Relaxed surfaces of Sr2Mg13Zn4 (C2/m)

Miller indices refer to the conventional cell with roughly a = 11.5 Å, b = 10.1 Å, c = 7.7 Å, beta = 99.6°. A slab's termination, or an adsorbate's site, needn't be the most stable one. Unless it was free, the lattice is the bulk crystal's, which may come from another functional.

A (110) slab (52 Mg, 8 Sr and 16 Zn atoms), relaxed in r2SCAN+rVV10:
76
Lattice="7.6952 0 0 1.8739 15.0171 0 0 0 30.2754" pbc="T T F"
Zn 8.984 14.389 8.232
Mg 4.942 0.878 8.669
Mg 5.951 8.387 8.683
Sr 5.426 4.702 8.825
Sr 6.426 12.261 8.818
Mg 7.801 2.046 8.988
Mg 2.72 7.166 9.041
Mg 8.724 9.661 9.089
Zn 2.26 12.245 9.131
Mg 3.828 14.709 9.074
Zn 1.329 4.644 9.178
Mg 3.764 10.08 10.11
Mg 2.863 2.549 10.191
Mg 7.709 6.618 10.652
Mg 8.636 14.055 10.908
Mg 4.783 7.51 11.315
Mg 5.844 2.244 11.354
Mg 2.871 5.288 11.425
Mg 6.744 9.804 11.358
Mg 3.842 12.775 11.423
Mg 5.738 15.015 11.395
Zn 0.526 3.708 11.532
Zn 1.467 11.235 11.542
Mg 1.856 8.409 12.139
Mg 0.946 0.913 12.214
Mg 5.852 4.96 12.617
Mg 6.771 12.451 12.731
Mg 6.73 7.809 13.6
Mg 5.793 0.313 13.672
Mg 0.951 5.446 13.802
Mg 1.891 12.944 13.829
Zn 7.218 2.848 13.931
Sr 3.263 2.873 13.927
Sr 4.162 10.344 13.871
Zn 8.197 10.341 13.914
Mg 3.724 6.655 14.065
Mg 4.663 14.155 14.127
Zn 1.41 8.036 15.096
Zn 0.464 0.502 15.179
Mg 6.78 9.4 16.148
Mg 5.845 1.883 16.21
Zn 2.351 5.689 16.344
Sr 6.307 5.665 16.348
Mg 1.857 10.61 16.446
Zn 3.246 13.214 16.361
Sr 7.281 13.211 16.404
Mg 0.923 3.092 16.474
Mg 3.776 8.225 16.603
Mg 2.839 0.729 16.675
Mg 4.672 11.104 17.545
Mg 3.717 3.577 17.659
Mg 0.018 0.128 18.137
Mg 8.623 7.624 18.062
Zn 1.348 4.829 18.744
Zn 2.281 12.319 18.733
Mg 6.698 3.249 18.85
Mg 3.725 6.294 18.922
Mg 5.705 8.54 18.881
Mg 7.601 10.779 18.853
Mg 4.699 13.751 18.918
Mg 4.786 1.028 18.961
Mg 2.807 9.499 19.367
Mg 1.86 1.92 19.623
Mg 6.706 5.989 20.084
Mg 7.679 13.475 20.165
Zn 0.545 3.893 21.097
Zn 1.488 11.309 21.144
Mg 6.849 1.371 21.234
Mg 7.615 8.846 21.202
Mg 2.719 13.894 21.187
Mg 1.768 6.492 21.287
Sr 4.143 3.836 21.451
Sr 5.017 11.294 21.457
Mg 3.618 0.151 21.592
Mg 4.627 7.66 21.607
Zn 2.459 9.165 22.044

A (001) slab (26 Mg, 4 Sr and 8 Zn atoms), relaxed in r2SCAN+rVV10 with the first 13 atoms held:
38
Lattice="7.5668 0 0 -1.1371 7.4808 0 0 0 29.3651" pbc="T T F"
Mg 0.898 1.19 12.424
Mg 5.388 6.414 12.424
Mg 3.821 0.14 12.84
Mg 6.865 3.682 12.84
Sr 3.056 3.877 12.854
Mg 0.292 6.252 14.073
Sr 6.232 1.147 15.292
Mg 2.423 1.342 15.306
Mg 5.467 4.884 15.306
Mg 0.823 3.834 15.722
Mg 2.763 6.091 15.722
Zn 3.551 3.452 16.788
Mg -0.241 6.711 17.17
Sr 5.279 1.966 7.707
Mg 1.515 2.145 7.762
Mg 4.537 5.661 7.762
Mg -0.147 4.701 8.145
Mg 1.76 6.919 8.145
Zn 2.563 4.301 9.274
Mg 7.516 0.044 9.556
Mg 3.03 1.569 10.284
Zn 0.374 2.919 10.288
Mg 5.334 4.249 10.284
Zn 3.601 6.672 10.288
Mg 0.8 5.816 10.966
Zn 5.743 1.567 11.35
Mg 3.953 0.789 17.877
Zn 1.33 2.117 17.882
Mg 6.244 3.455 17.877
Zn 4.536 5.848 17.882
Mg 1.797 4.959 18.541
Zn 6.684 0.758 18.861
Mg 1.84 0.337 20.004
Mg 6.373 5.611 20.004
Mg 0.185 2.858 20.439
Mg 3.632 6.869 20.439
Sr 3.995 3.07 20.498
Mg 1.358 5.336 21.63

A (20-1) slab (39 Mg, 6 Sr and 12 Zn atoms), relaxed in r2SCAN+rVV10 with the first 19 atoms held:
57
Lattice="9.8643 0 0 -4.9321 8.8162 0 0 0 28.7946" pbc="T T F"
Mg -1.488 8.435 12.642
Mg 1.488 8.435 12.642
Sr 4.932 2.935 12.665
Mg -3.165 5.899 12.713
Mg 3.165 5.899 12.713
Sr 0 0.047 12.762
Mg -1.488 3.363 12.785
Mg 1.488 3.363 12.785
Mg 0 5.824 14.215
Mg 2.335 1.563 15.017
Mg 7.529 1.563 15.017
Zn 4.932 5.778 15.046
Mg 4.932 0.032 15.184
Zn -2.466 4.44 15.184
Zn 2.466 4.44 15.184
Zn 0 3.103 15.323
Mg -2.597 7.318 15.351
Mg 2.597 7.318 15.351
Mg 4.932 3.057 16.153
Mg 1.525 2.519 7.642
Mg 8.339 2.519 7.642
Sr 0 5.743 7.698
Mg -3.454 6.261 7.794
Mg 3.454 6.261 7.794
Mg -1.709 8.765 7.844
Mg 1.709 8.765 7.844
Sr 4.932 3.002 7.88
Mg 4.932 8.749 9.062
Mg 2.59 4.495 10.069
Mg 7.275 4.495 10.069
Mg 0 2.962 10.197
Zn 0 8.666 10.158
Zn -2.5 7.356 10.257
Zn 2.5 7.356 10.257
Mg 2.58 1.419 10.401
Mg 7.284 1.419 10.401
Zn 4.932 6.041 10.379
Mg 0 5.963 11.2
Sr 0 0.02 17.53
Mg 1.802 3.029 17.581
Mg 8.062 3.029 17.581
Mg 3.416 0.434 17.672
Mg 6.448 0.434 17.672
Mg 3.46 5.564 17.696
Mg 6.404 5.564 17.696
Sr 0 5.996 17.779
Mg 4.932 3.007 19.402
Zn 0 2.767 19.707
Zn 4.932 0.314 19.987
Zn 2.379 1.56 19.961
Zn 7.486 1.56 19.961
Mg -2.307 7.545 20.151
Mg 2.307 7.545 20.151
Mg -2.166 4.375 20.364
Mg 2.166 4.375 20.364
Mg 4.932 5.994 20.433
Mg 0 0.328 20.956

A (111) slab (39 Mg, 6 Sr and 12 Zn atoms), relaxed in r2SCAN+rVV10 with the first 19 atoms held:
57
Lattice="7.5668 0 0 -2.0899 11.2483 0 0 0 29.2503" pbc="T T F"
Mg 5.913 1.591 12.749
Mg -0.127 4.408 12.799
Sr 3.189 9.314 12.847
Sr 2.103 1.725 12.891
Zn 2.646 5.52 12.869
Mg 5.42 6.632 12.94
Mg -0.62 9.448 12.989
Mg 4.435 3.888 14.286
Mg 0.926 7.291 14.489
Mg 5.347 11.006 14.978
Zn 3.648 6.554 15.281
Mg 4.514 0.814 15.38
Mg 6.906 2.656 15.394
Mg 1.731 4.498 15.407
Zn 5.861 8.28 15.394
Zn 0.508 10.005 15.506
Mg 6.375 5.553 15.81
Mg 3.229 9.268 16.298
Mg 1.81 1.424 16.501
Mg 5.132 7.314 7.643
Sr 4.128 3.777 7.747
Mg 0.295 3.858 7.808
Sr 1.167 7.376 7.767
Mg -0.989 10.277 7.907
Zn 3.751 0.183 8.057
Mg 6.445 1.166 8.056
Mg 3.539 9.615 9.006
Mg 1.908 1.769 9.367
Mg 6.453 5.465 9.906
Zn 4.7 1.114 10.329
Zn 1.61 4.49 10.317
Mg 3.551 6.562 10.255
Mg 5.955 8.372 10.35
Zn 6.983 2.772 10.418
Mg 0.83 10.169 10.385
Mg 7.466 0.006 10.787
Mg 4.341 3.801 11.254
Mg 0.848 7.104 11.438
Mg 6.382 0.848 17.866
Sr 4.14 3.644 17.889
Mg 4.875 7.171 17.868
Mg -1.223 9.92 17.875
Zn 1.49 10.965 17.904
Mg 0.251 3.741 17.983
Sr 1.028 7.213 17.96
Mg 3.285 9.35 19.523
Mg 1.78 1.695 19.703
Zn 4.605 0.861 20.017
Zn 6.566 2.533 20.131
Zn 1.61 4.518 20.199
Mg 6.436 5.269 20.241
Mg 3.646 6.284 20.494
Mg 5.911 8.293 20.603
Mg 0.587 10.205 20.586
Mg 5.108 11.237 20.912
Mg 4.059 3.307 21.19
Mg 1.012 7.168 21.357

A (110) slab (26 Mg, 4 Sr and 8 Zn atoms), relaxed in r2SCAN+rVV10 with the first 13 atoms held:
38
Lattice="7.5668 0 0 -0.9529 7.636 0 0 0 29.2441" pbc="T T F"
Mg 6.557 0.788 12.207
Mg 1.915 5.191 12.647
Mg 6.559 5.717 13.647
Mg 2.063 0.257 13.806
Sr 4.326 2.861 13.912
Zn 3.832 6.817 13.912
Mg 0.517 2.868 14.106
Zn 6.998 0.401 15.138
Mg 4.96 5.571 16.169
Zn 1.645 1.621 16.363
Sr 1.151 5.577 16.364
Mg 4.366 0.545 16.47
Mg 6.484 2.722 16.629
Zn -0.237 7.144 8.195
Mg 6.086 4.807 8.667
Sr 2.183 4.871 8.814
Mg 4.584 7.489 9.008
Zn 2.73 0.713 9.119
Mg 0.066 1.974 9.064
Mg 4.646 2.505 10.143
Mg 0.096 6.825 10.869
Mg 1.966 2.214 11.416
Mg 7.064 3.813 11.378
Mg 4.589 5.498 11.35
Zn 3.815 0.063 11.492
Mg 3.566 3.252 17.619
Mg 7.429 0.009 18.086
Zn 2.615 0.749 18.712
Mg 3.496 6.231 18.825
Mg 0.88 2.959 18.878
Mg 5.938 4.615 18.917
Mg 5.436 1.613 19.586
Mg 0.768 5.947 20.085
Zn 3.666 0.053 21.062
Mg 1.007 0.994 21.16
Mg 5.362 6.631 21.176
Sr 3.252 3.658 21.422
Mg 6.966 3.58 21.556

A (001) slab (52 Mg, 8 Sr and 16 Zn atoms), relaxed in r2SCAN+rVV10:
76
Lattice="7.5668 0 0 2.2741 14.9617 0 0 0 30.5839" pbc="T T F"
Mg 9.478 14.643 7.736
Sr 2.284 1.956 8.854
Mg 6.065 2.179 8.919
Sr 3.396 9.426 8.897
Mg 4.178 13.109 8.917
Mg 3.02 5.649 8.978
Mg 7.132 9.599 8.98
Mg 8.802 12.136 9.325
Mg 6.927 14.378 9.345
Mg 7.718 4.72 9.369
Mg 5.777 6.903 9.358
Zn 4.995 4.278 10.469
Zn 6.083 11.748 10.505
Mg 0.09 0.074 10.813
Mg 1.168 7.509 10.768
Mg 4.526 1.574 11.476
Zn 7.169 2.913 11.496
Mg 2.234 4.21 11.493
Zn 3.944 6.657 11.506
Mg 5.629 9.04 11.51
Zn 8.317 10.382 11.478
Mg 3.361 11.722 11.484
Zn 5.093 14.137 11.473
Mg 6.73 5.804 12.184
Mg 7.899 13.28 12.167
Zn 1.832 1.565 12.609
Zn 2.94 9.032 12.577
Mg 6.663 1.182 13.635
Mg 2.156 6.399 13.627
Mg 7.786 8.659 13.62
Mg 3.324 13.888 13.637
Mg 3.762 0.123 14.047
Mg 0.679 3.687 14.059
Sr 4.488 3.869 14.096
Mg 4.866 7.604 14.066
Mg 1.837 11.162 14.05
Sr 5.652 11.357 14.095
Mg 7.26 6.253 15.288
Mg 8.426 13.733 15.296
Sr 1.358 1.155 16.487
Mg 5.167 1.337 16.525
Mg 2.083 4.901 16.537
Sr 2.467 8.629 16.489
Mg 6.283 8.824 16.534
Mg 3.253 12.382 16.518
Mg 6.749 3.842 16.948
Mg 4.795 6.098 16.947
Mg 7.901 11.327 16.963
Mg 5.964 13.587 16.956
Zn 4.013 3.459 17.975
Zn 5.18 10.953 18.007
Mg 7.787 6.706 18.417
Mg 8.956 14.182 18.4
Mg 3.611 0.814 19.091
Zn 6.243 2.111 19.088
Mg 1.319 3.45 19.108
Zn 3.026 5.848 19.111
Mg 4.759 8.264 19.1
Zn 7.369 9.604 19.106
Mg 2.49 10.945 19.074
Zn 4.175 13.329 19.078
Mg 5.755 4.95 19.771
Mg 6.951 12.476 19.816
Zn 0.851 0.746 20.115
Zn 2.036 8.238 20.079
Mg 5.694 0.304 21.215
Mg 1.193 5.608 21.239
Mg 2.342 13.082 21.226
Mg 6.884 7.85 21.259
Mg 8.554 10.386 21.604
Mg 5.099 14.336 21.606
Mg 7.347 2.845 21.665
Sr 3.561 3.068 21.73
Mg 3.942 6.876 21.666
Sr 4.723 10.56 21.687
Mg 6.208 5.343 22.848

A (11-2) slab (39 Mg, 6 Sr and 12 Zn atoms), relaxed in r2SCAN+rVV10 with the first 24 atoms held:
57
Lattice="7.5668 0 0 1.3213 16.0516 0 0 0 26.4947" pbc="T T F"
Mg 4.619 2.072 11.238
Mg 1.915 0.812 11.443
Zn 7.182 6.165 11.478
Mg 4.883 11.518 11.514
Mg 2.179 10.258 11.718
Mg 4.551 4.984 12.112
Mg 7.624 3.304 12.221
Mg 6.559 0.083 12.306
Zn 1.829 5.488 13.069
Mg 6.281 13.743 13.118
Zn 2.831 2.869 13.247
Mg 7.275 10.895 13.247
Sr 2.472 13.565 13.198
Sr 4.51 8.225 13.297
Zn 3.832 0.251 13.425
Mg 0.701 8.047 13.377
Mg 6.669 5.655 14.189
Mg 5.604 2.435 14.273
Mg 1.11 0.754 14.383
Mg 4.803 11.532 14.776
Mg 2.099 10.272 14.981
Zn 7.367 15.625 15.016
Mg 3.746 4.926 15.052
Mg 1.042 3.666 15.256
Mg 5.879 8.647 7.84
Mg 3.168 7.203 8.064
Mg 5.333 11.423 8.617
Mg 7.811 6.7 8.716
Mg 1.422 9.81 8.725
Mg 7.097 1.48 9.573
Sr 2.28 3.998 9.608
Mg 6.078 4.291 9.562
Zn 2.91 12.231 9.828
Mg 1.712 14.693 9.805
Sr 5.444 14.83 9.782
Zn 4.012 9.277 9.881
Zn 5.084 6.835 9.993
Mg 7.738 12.206 10.478
Mg 6.844 9.028 10.738
Mg 2.247 7.264 10.902
Mg 4.732 14.498 15.605
Mg 6.778 9.438 15.692
Mg 7.699 12.736 15.754
Zn 1.897 14.92 16.485
Zn 2.949 12.406 16.691
Sr 1.403 6.957 16.821
Mg 5.171 7.091 16.768
Mg 7.152 1.44 16.922
Sr 3.386 1.719 16.862
Mg 6.116 4.252 16.913
Zn 3.999 9.676 16.933
Mg 6.747 15.073 17.757
Mg 1.222 10.35 17.869
Mg 5.627 11.939 17.873
Zn 6.189 9.249 18.23
Mg 3.823 14.564 18.42
Mg 1.138 13.164 18.666

A (13-2) slab (65 Mg, 10 Sr and 20 Zn atoms), relaxed in r2SCAN+rVV10 with the first 28 atoms held:
95
Lattice="10.1021 0 0 4.8721 17.1272 0 0 0 28.132" pbc="T T F"
Zn 7.313 14.185 11.707
Mg 11.451 5.814 11.906
Mg 4.938 15.809 12.303
Mg 9.797 15.094 12.668
Zn 10.033 3.573 12.824
Mg 5.04 9.18 12.981
Mg 9.898 8.465 13.346
Mg 8.616 1.333 13.742
Zn 7.524 10.088 13.941
Mg 1.545 1.383 13.973
Sr 4.995 1.473 14.031
Mg 7.458 4.075 14.025
Mg 7.024 7.178 13.978
Mg 12.47 10.217 14.107
Sr 4.831 12.82 14.101
Zn 7.349 15.71 14.066
Mg 12.4 15.71 14.066
Zn 2.302 4.204 14.191
Mg 2.802 7.114 14.154
Mg 8.281 12.909 14.159
Mg 11.313 12.96 14.39
Mg 10.03 5.828 14.786
Mg 4.787 5.112 15.151
Zn 9.895 10.719 15.308
Mg 4.902 16.326 15.464
Mg 9.76 15.611 15.829
Mg 8.478 8.479 16.226
Zn 2.514 0.107 16.425
Mg 9.569 0.49 8.069
Mg 4.671 11.711 8.621
Mg 3.524 4.07 8.773
Mg 2.353 1.321 8.85
Sr 10.067 4.254 8.933
Mg 12.084 9.942 8.851
Mg 13.566 14.88 8.9
Mg 7.691 9.828 8.972
Sr 10.013 15.476 8.995
Mg 6.603 4.405 9.069
Mg 2.574 6.853 9.052
Zn 7.703 1.903 9.25
Zn 12.107 12.653 9.221
Mg 7.51 12.876 9.155
Mg 6.316 15.612 9.35
Zn 7.242 7.055 9.549
Mg 4.974 8.79 9.803
Mg 9.89 7.911 10.011
Mg 5.114 1.941 10.295
Zn 5.016 13.484 10.768
Mg 10.084 1.407 10.974
Mg 3.407 11.276 11.34
Mg 12.177 17.103 11.263
Sr 9.942 11.423 11.43
Mg 12.479 8.548 11.534
Mg 6.535 11.295 11.506
Mg 7.792 17.068 11.549
Mg 2.496 3.03 11.572
Zn 7.623 2.951 11.55
Zn 7.527 8.64 11.612
Mg 12.447 14.02 11.604
Sr 4.922 5.645 11.672
Mg 8.459 5.753 11.702
Mg 11.475 8.546 16.437
Sr 4.904 8.668 16.438
Mg 7.478 0.278 16.495
Zn 2.305 5.669 16.533
Mg 3.299 3.001 16.647
Mg 7.471 5.723 16.589
Mg 7.343 11.261 16.588
Zn 12.296 11.368 16.606
Mg 6.908 14.349 16.584
Sr 9.99 2.85 16.697
Mg 6.414 3.009 16.804
Mg 12.667 14.328 16.797
Mg 9.847 12.924 17.18
Zn 4.814 0.789 17.368
Mg 4.712 12.385 17.811
Mg 10.042 6.374 18.124
Mg 4.868 5.427 18.314
Zn 2.519 7.235 18.635
Mg 8.364 15.799 18.802
Zn 7.799 1.538 18.906
Zn 12.211 12.567 18.883
Mg 2.305 1.407 18.981
Mg 3.137 10.046 19.032
Mg 7.329 7.38 19.098
Sr 4.691 15.908 19.14
Mg 11.268 16.339 19.104
Mg 2.102 4.455 19.177
Sr 9.842 10.073 19.183
Mg 7.893 4.259 19.278
Mg 7.42 12.949 19.292
Mg 6.242 10.197 19.404
Mg 5.175 2.49 19.525
Zn 4.721 7.893 19.525
Mg 10.227 13.73 20.168

A (22-1) slab (39 Mg, 6 Sr and 12 Zn atoms), relaxed in r2SCAN+rVV10 with the first 22 atoms held:
57
Lattice="7.5668 0 0 -0.7687 16.2693 0 0 0 26.8626" pbc="T T F"
Zn 1.829 8.659 11.588
Mg 7.09 3.396 11.686
Zn 4.016 14.401 11.784
Mg 1.295 15.407 12.181
Mg 6.669 9.517 12.327
Mg 4.619 4.876 12.429
Mg 0.057 6.451 12.37
Mg 5.144 12.261 13.221
Mg 1.915 4.055 13.406
Zn 2.831 6.791 13.431
Sr 1.335 12.178 13.397
Zn 6.23 14.926 13.431
Sr 4.326 1.405 13.465
Mg 3.746 9.528 13.457
Mg 0.517 1.322 13.642
Mg 1.042 8.706 14.434
Mg 6.559 4.066 14.535
Mg 5.604 7.132 14.492
Mg 3.598 14.445 14.682
Zn 0.876 15.451 15.079
Mg 6.137 10.187 15.177
Zn 3.832 4.923 15.275
Mg 5.342 0.883 7.937
Mg -0.239 12.848 8.126
Zn 2.753 1.877 8.467
Mg 0.085 2.678 8.726
Mg 0.346 15.858 8.827
Mg 4.81 14.361 8.943
Mg 6.173 5.561 9.669
Sr 2.206 5.516 9.81
Sr 4.463 10.762 9.854
Mg 2.091 13.458 9.936
Mg 4.716 2.877 10.029
Mg 0.682 10.667 9.996
Zn 3.824 0.028 10.147
Zn -0.291 8.051 10.114
Mg 6.622 0.324 10.988
Mg 1.966 1.974 11.029
Mg 6.727 13.463 11.016
Mg 4.624 7.604 11.315
Mg 1.03 5.984 15.545
Mg 3.691 11.598 15.821
Mg 6.642 13.253 15.841
Mg 6.455 0.123 15.917
Zn 5.947 5.51 16.748
Zn 1.895 13.576 16.747
Mg 4.963 2.864 16.805
Mg 0.958 10.695 16.847
Mg 3.569 0.128 16.92
Sr 1.258 2.83 16.919
Sr 3.455 8.046 17.055
Mg 7.047 8.013 17.198
Mg 4.625 13.924 17.944
Mg 0.061 15.473 17.864
Mg 5.578 10.876 18.14
Zn 2.922 11.724 18.399
Mg 0.302 12.691 18.91

A (13-1) slab (52 Mg, 8 Sr and 16 Zn atoms), relaxed in r2SCAN+rVV10 with the first 30 atoms held:
76
Lattice="11.4408 0 0 1.2109 12.674 0 0 0 26.7943" pbc="T T F"
Mg 4.979 12.029 11.142
Mg 5.592 1.718 11.317
Zn 2.817 2.045 11.574
Mg 8.538 2.045 11.574
Mg 11.484 2.372 11.831
Mg 1.867 4.734 12.007
Mg 4.394 6.583 12.112
Sr 8.329 11.185 12.092
Mg 1.358 7.747 12.388
Mg 6.913 4.623 12.469
Zn 7.16 7.55 12.485
Mg 2.575 12.544 12.946
Zn 11.961 10.426 13.056
Mg 9.905 8.309 13.167
Zn 4.109 0.629 13.628
Mg 4.357 3.556 13.643
Mg 9.912 0.431 13.724
Mg 6.875 1.595 14
Sr 4.151 9.667 14.021
Mg 9.403 3.444 14.106
Mg 11.227 5.807 14.281
Mg 2.732 6.134 14.538
Zn 8.452 6.134 14.538
Mg 5.677 6.461 14.795
Mg 7.502 8.824 14.971
Sr 1.312 2.6 15.056
Mg 10.029 10.673 15.076
Mg 1.106 8.712 15.433
Zn 1.354 11.639 15.449
Mg 6.992 11.836 15.352
Mg 11.387 5.006 7.938
Mg 8.278 6.022 7.911
Mg 6.004 8.121 7.851
Sr 4.181 1.752 8.039
Zn 5.512 5.386 8.089
Mg 10.656 8.069 8.16
Mg 12.342 10.646 8.309
Mg 4.036 10.658 8.324
Mg 6.963 10.991 8.757
Mg 10.282 2.345 9.01
Sr 2.689 7.077 8.958
Mg 7.701 0.544 9.053
Zn 9.706 10.616 9.074
Mg 7.216 3.564 9.319
Mg 1.331 0.499 9.603
Zn 1.519 3.403 9.556
Mg 8.331 8.441 10.035
Mg 4.315 4.232 10.32
Zn 6.493 6.343 10.268
Mg 5.422 9.052 10.711
Zn 11.109 9.232 10.743
Mg 11.397 12.202 10.783
Mg 2.433 10.178 10.91
Sr 9.948 5.57 10.989
Mg 7.034 3.99 15.848
Zn 4.827 1.882 15.902
Mg 4.114 12.42 16.084
Zn 9.791 4.666 16.486
Mg 9.95 7.677 16.535
Mg 4.195 4.596 16.751
Sr 8.658 1.027 17.004
Mg 3.604 7.599 17.049
Mg 1.221 5.489 17.111
Zn 2.671 10.178 17.22
Mg 5.458 9.955 17.358
Mg 8.406 10.239 17.7
Mg 11.417 10.583 17.734
Mg 0.716 0.186 18.036
Mg 3.038 2.265 18.142
Zn 5.947 2.835 18.123
Sr 6.999 6.726 18.132
Mg 5.281 0.131 18.223
Mg 11.38 3.133 18.477
Mg 0.901 7.955 18.63
Zn 10.351 5.853 18.659
Mg 8.453 3.778 18.932

A (010) slab (39 Mg, 6 Sr and 12 Zn atoms), relaxed in r2SCAN+rVV10 with the first 19 atoms held:
57
Lattice="7.6952 0 0 1.8739 11.3229 0 0 0 28.7083" pbc="T T F"
Zn 1.405 1.866 12.632
Sr 5.392 1.867 12.632
Mg 7.725 4.462 12.632
Mg 4.785 5.661 12.632
Mg 1.844 6.861 12.632
Sr 4.177 9.456 12.632
Zn 8.164 9.457 12.632
Mg 2.835 3.978 14.12
Mg 6.734 7.345 14.12
Mg 0 0 14.399
Mg 2.782 1.111 14.968
Mg 6.788 10.212 14.968
Zn 0.468 2.831 15.098
Zn 1.405 8.492 15.098
Mg 5.851 4.551 15.229
Mg 3.719 6.772 15.229
Mg 0.937 5.661 15.798
Mg 5.797 1.684 16.076
Mg 3.772 9.639 16.076
Mg 3.848 0 7.406
Sr 3.128 4.032 7.578
Sr 6.442 7.291 7.578
Mg 0.911 1.244 7.803
Mg 8.658 10.078 7.803
Zn 7.457 3.809 7.938
Zn 2.112 7.514 7.938
Mg 5.786 1.696 8.938
Mg 3.783 9.627 8.938
Mg 0.937 5.661 9.703
Mg 5.799 4.522 10.024
Mg 3.771 6.801 10.024
Mg 2.823 1.122 10.188
Mg 6.746 10.201 10.188
Zn 8.112 2.784 10.329
Zn 1.458 8.539 10.329
Mg 0 0 10.798
Mg 2.856 3.949 11.145
Mg 6.713 7.374 11.145
Mg 0.91 1.206 17.484
Mg 8.659 10.117 17.484
Mg 3.848 0 17.582
Sr 3.289 3.835 17.6
Zn 7.184 3.82 17.592
Zn 2.385 7.503 17.592
Sr 6.28 7.488 17.6
Mg 5.738 1.761 19.219
Mg 3.831 9.562 19.219
Mg 0.937 5.661 19.318
Zn 0.614 2.832 19.778
Zn 8.955 8.491 19.778
Mg 2.778 1.116 20.124
Mg 5.929 4.565 20.105
Mg 3.64 6.758 20.105
Mg 6.791 10.206 20.124
Mg 0 0 20.513
Mg 2.894 3.942 20.952
Mg 6.675 7.381 20.952

A (310) slab (39 Mg, 6 Sr and 12 Zn atoms), relaxed in r2SCAN+rVV10 with the first 22 atoms held:
57
Lattice="7.6952 0 0 0.937 15.8426 0 0 0 26.6585" pbc="T T F"
Mg 5.851 8.658 11.364
Zn 0.468 3.315 11.567
Mg 3.719 13.814 11.77
Mg 6.734 15.054 11.908
Mg 7.725 6.201 12.209
Mg 0.937 9.586 12.198
Mg 2.835 4.638 12.289
Mg 5.851 3.807 13.22
Sr 3.24 1.356 13.348
Zn 7.227 1.356 13.349
Mg 4.785 6.63 13.329
Zn 2.342 11.903 13.309
Sr 6.329 11.903 13.31
Zn 1.405 14.551 13.329
Mg 3.719 9.452 13.439
Mg 1.844 7.058 14.45
Mg 6.734 8.621 14.37
Mg 0.937 3.673 14.46
Mg 3.772 14.048 14.75
Mg 6.788 15.288 14.889
Zn 1.405 9.944 15.092
Mg 3.719 4.601 15.295
Mg 1.838 0.912 7.718
Mg 4.945 2.136 7.846
Mg 7.695 15.529 8.644
Mg 7.731 3.055 8.699
Mg 2.714 13.923 8.774
Mg 5.892 12.935 9.601
Sr 5.441 5.494 9.691
Mg 4.814 15.84 9.724
Sr 3.248 10.504 9.781
Mg 2.8 2.931 9.864
Zn 1.285 5.397 9.902
Zn 8.122 7.946 9.975
Zn 7.222 10.546 10.038
Mg 5.783 2.053 10.827
Mg 0.887 0.475 10.903
Mg 0.946 12.867 10.943
Mg 2.824 7.401 11.198
Mg 6.745 5.857 15.438
Mg 0.894 0.403 15.589
Mg 3.775 11.222 15.84
Mg 1.008 12.811 15.793
Zn 1.446 5.343 16.702
Zn 2.227 2.823 16.801
Zn 0.563 7.864 16.753
Mg 6.761 10.359 16.782
Sr 4.141 7.787 16.946
Mg 5.719 13.295 16.924
Mg 3.777 0.425 17.007
Sr 6.447 2.827 17.018
Mg 7.738 15.259 17.935
Mg 1.817 10.179 17.953
Mg 2.842 13.912 18.036
Zn 1.386 0.915 18.184
Mg 4.565 11.22 18.786
Mg 7.762 12.376 18.901

A (131) slab (52 Mg, 8 Sr and 16 Zn atoms), relaxed in r2SCAN+rVV10 with the first 32 atoms held:
76
Lattice="10.1021 0 0 0.0561 14.8247 0 0 0 26.8143" pbc="T T F"
Mg 3.524 9.944 11.672
Mg 4.787 2.626 11.92
Mg 7.024 5.001 11.944
Mg 6.556 9.871 11.897
Mg 10.03 3.428 11.964
Mg 9.898 6.431 12.044
Sr 10.005 9.919 11.992
Zn 4.941 12.342 12.004
Sr 9.979 14.764 12.017
Mg 2.802 4.857 12.065
Mg 5.04 7.233 12.088
Mg 3.327 14.812 12.111
Mg 6.359 14.74 12.337
Mg 2.366 12.172 13.295
Zn 2.339 2.456 13.439
Mg 7.39 2.456 13.439
Zn 7.524 7.536 13.375
Zn 7.313 12.2 13.503
Mg 2.368 7.564 13.583
Mg 8.478 4.996 14.541
Mg 1.876 0.054 14.813
Mg 1.407 4.924 14.767
Mg 9.797 12.503 14.79
Mg 4.938 13.305 14.834
Mg 4.75 1.484 14.914
Sr 4.857 4.972 14.862
Zn 9.895 7.394 14.874
Sr 4.831 9.817 14.886
Mg 7.812 14.735 14.934
Mg 9.994 2.285 14.958
Mg 8.281 9.865 14.981
Mg 1.211 9.792 15.206
Mg 7.233 12.471 7.551
Mg 2.131 2.452 7.763
Zn 2.742 12.551 8.125
Zn 7.172 7.013 8.441
Mg 8.567 0.06 8.631
Mg 2.112 9.936 8.892
Mg 10.066 12.108 8.88
Sr 4.882 0.142 8.982
Sr 4.846 4.767 9.019
Mg 9.917 7.574 9.009
Mg 7.795 9.824 8.972
Mg 1.549 14.762 9.086
Mg 8.499 4.754 9.188
Mg 5.021 8.419 9.226
Mg 4.933 11.406 9.28
Zn 10.032 2.275 9.447
Mg 1.292 4.773 9.442
Mg 7.434 2.215 10.424
Mg 2.408 7.37 10.425
Zn 2.391 12.435 10.636
Zn 2.317 2.296 10.678
Mg 7.504 12.51 10.653
Zn 7.649 7.579 10.829
Zn 7.192 12.155 16.039
Zn 2.367 2.634 16.175
Mg 7.397 7.218 16.291
Zn 2.199 7.292 16.376
Mg 7.331 2.647 16.471
Mg 2.316 12.379 16.458
Zn 4.72 2.625 17.439
Mg 3.357 0.149 17.461
Mg 9.93 8.333 17.544
Mg 4.728 7.62 17.605
Mg 6.256 0.102 17.692
Mg 9.812 11.288 17.675
Sr 9.863 4.731 17.824
Mg 3.123 5.071 17.774
Sr 9.886 0.111 17.877
Mg 2.625 9.752 17.889
Mg 7.06 9.86 17.873
Mg 4.905 12.107 17.892
Mg 6.174 4.909 18.056
Zn 7.605 12.646 18.451
Mg 2.447 2.532 19.054
